Relaxed surfaces of Y3SiTe2 (C2/m)

Miller indices refer to the conventional cell with roughly a = 7.4 Å, b = 12.8 Å, c = 7.5 Å, beta = 109.2°. A slab's termination, or an adsorbate's site, needn't be the most stable one. Unless it was free, the lattice is the bulk crystal's, which may come from another functional.

A (131) slab (6 Si, 12 Te and 18 Y atoms), relaxed in RPBE:
36
Lattice="9.7326 0 0 -3.9892 11.6107 0 0 0 21.8249" pbc="T T F"
Te 8.64 2.902 7.633
Te 4.76 4.86 7.571
Te 0.926 6.792 7.686
Te 2.789 10.666 7.68
Si 2.853 0.962 7.843
Si 6.707 8.745 7.842
Y 4.029 7.857 7.945
Y -0.351 9.795 7.934
Y 1.904 3.627 7.951
Y -3.812 11.522 7.96
Y 5.594 1.896 8.134
Y 7.654 6.004 8.125
Y 3.043 1.076 10.821
Y 6.692 8.543 10.812
Te -0.011 0.068 10.938
Si 5.759 1.988 10.917
Y 8.429 3.055 10.907
Te 1.83 3.907 10.912
Y 4.963 4.758 10.918
Si 7.633 5.826 10.908
Te 3.67 7.745 10.887
Te -0.165 9.712 10.912
Y 0.616 6.738 11.004
Y 2.711 10.881 11.013
Y 5.737 1.809 13.7
Y -1.935 5.917 13.69
Y 1.755 4.187 13.874
Y 3.482 7.903 13.864
Y 0.021 9.629 13.891
Y 5.374 11.568 13.88
Si 0.807 6.851 13.982
Si 2.696 10.679 13.982
Te 2.733 1.022 14.139
Te 6.614 8.758 14.145
Te 4.752 4.912 14.192
Te 8.632 2.954 14.254

A (131) slab with N added as an adsorbate (1 N, 6 Si, 12 Te and 18 Y atoms), relaxed in RPBE with the first 22 atoms held:
37
Lattice="9.7326 0 0 -3.9892 11.6107 0 0 0 21.8249" pbc="T T F"
Te 4.76 4.86 6.321
Te 8.64 2.902 6.383
Te 0.926 6.792 6.436
Te 2.789 10.666 6.43
Si 2.853 0.962 6.593
Si 6.707 8.745 6.592
Y 1.904 3.627 6.701
Y 4.029 7.857 6.695
Y -0.351 9.795 6.684
Y -3.812 11.522 6.71
Y 5.594 1.896 6.884
Y 7.654 6.004 6.875
Y 3.043 1.076 9.571
Te 3.67 7.745 9.637
Y 6.692 8.543 9.562
Te -0.011 0.068 9.688
Si 5.759 1.988 9.667
Y 8.429 3.055 9.657
Te 1.83 3.907 9.662
Y 4.963 4.758 9.668
Si 7.633 5.826 9.658
Te -0.165 9.712 9.662
Y 0.613 6.743 9.707
Y 2.713 10.88 9.762
Y -2.01 5.917 12.432
Y 5.766 1.793 12.459
Y -0.041 9.781 12.642
Y 5.361 11.562 12.636
Si 0.616 7.001 12.733
Y 3.385 7.817 12.745
Si 2.675 10.689 12.724
Y 1.79 4.405 12.771
Te 2.718 1.088 12.883
Te 4.897 4.785 12.865
Te 6.573 8.769 12.884
Te 8.677 2.968 12.962
N 2.047 6.351 13.605

A (10-1) slab (6 Si, 12 Te and 18 Y atoms), relaxed in RPBE:
36
Lattice="8.7272 0 0 0 12.9444 0 0 0 21.792" pbc="T T F"
Te 2.234 6.472 7.623
Te 6.566 6.472 7.57
Te 2.218 2.093 7.67
Te 2.218 10.852 7.67
Si 6.58 2.158 7.821
Si 6.58 10.787 7.821
Y 4.674 0 7.939
Y 8.488 0 7.922
Y 4.546 4.128 7.936
Y 4.546 8.817 7.936
Y 8.653 4.193 8.11
Y 8.653 8.752 8.11
Y 6.663 2.301 10.79
Y 6.663 10.643 10.79
Te 0 0 10.896
Te 4.364 0 10.896
Si 0 4.31 10.896
Te 4.364 4.433 10.896
Y 1.895 6.472 10.872
Y 6.833 6.472 10.92
Te 4.364 8.511 10.896
Si 0 8.635 10.896
Y 2.064 2.301 11.002
Y 2.064 10.643 11.002
Y 0.074 4.193 13.682
Y 0.074 8.752 13.682
Y 0.24 0 13.87
Y 4.053 0 13.853
Y 4.181 4.128 13.856
Y 4.181 8.817 13.856
Si 2.147 2.158 13.971
Si 2.147 10.787 13.971
Te 6.509 2.093 14.122
Te 6.509 10.852 14.122
Te 2.161 6.472 14.222
Te 6.493 6.472 14.169

A (10-1) slab with N added as an adsorbate (1 N, 6 Si, 12 Te and 18 Y atoms), relaxed in RPBE with the first 22 atoms held:
37
Lattice="8.7272 0 0 0 12.9444 0 0 0 21.792" pbc="T T F"
Te 6.566 6.472 6.32
Te 2.218 2.093 6.42
Te 2.234 6.472 6.373
Te 2.218 10.852 6.42
Si 6.58 2.158 6.571
Si 6.58 10.787 6.571
Y 4.674 0 6.689
Y 8.488 0 6.672
Y 4.546 4.128 6.686
Y 4.546 8.817 6.686
Y 8.653 4.193 6.86
Y 8.653 8.752 6.86
Y 6.663 2.301 9.54
Y 6.663 10.643 9.54
Te 0 0 9.646
Te 4.364 0 9.646
Si 0 4.31 9.646
Te 4.364 4.433 9.646
Y 1.895 6.472 9.622
Te 4.364 8.511 9.646
Si 0 8.635 9.646
Y 6.833 6.472 9.67
Y 2.07 10.64 9.696
Y 2.071 2.308 9.759
Y 0.07 4.218 12.444
Y 0.008 8.656 12.417
Y 0.172 0.143 12.609
Y 4.177 4.148 12.613
Si 2.134 2.193 12.719
Si 1.912 10.811 12.72
Te 6.669 10.88 12.724
Y 3.996 12.805 12.738
Y 4.131 9.044 12.751
Te 6.468 2.121 12.871
Te 6.479 6.461 12.921
Te 2.191 6.499 12.963
N 3.472 10.881 13.607
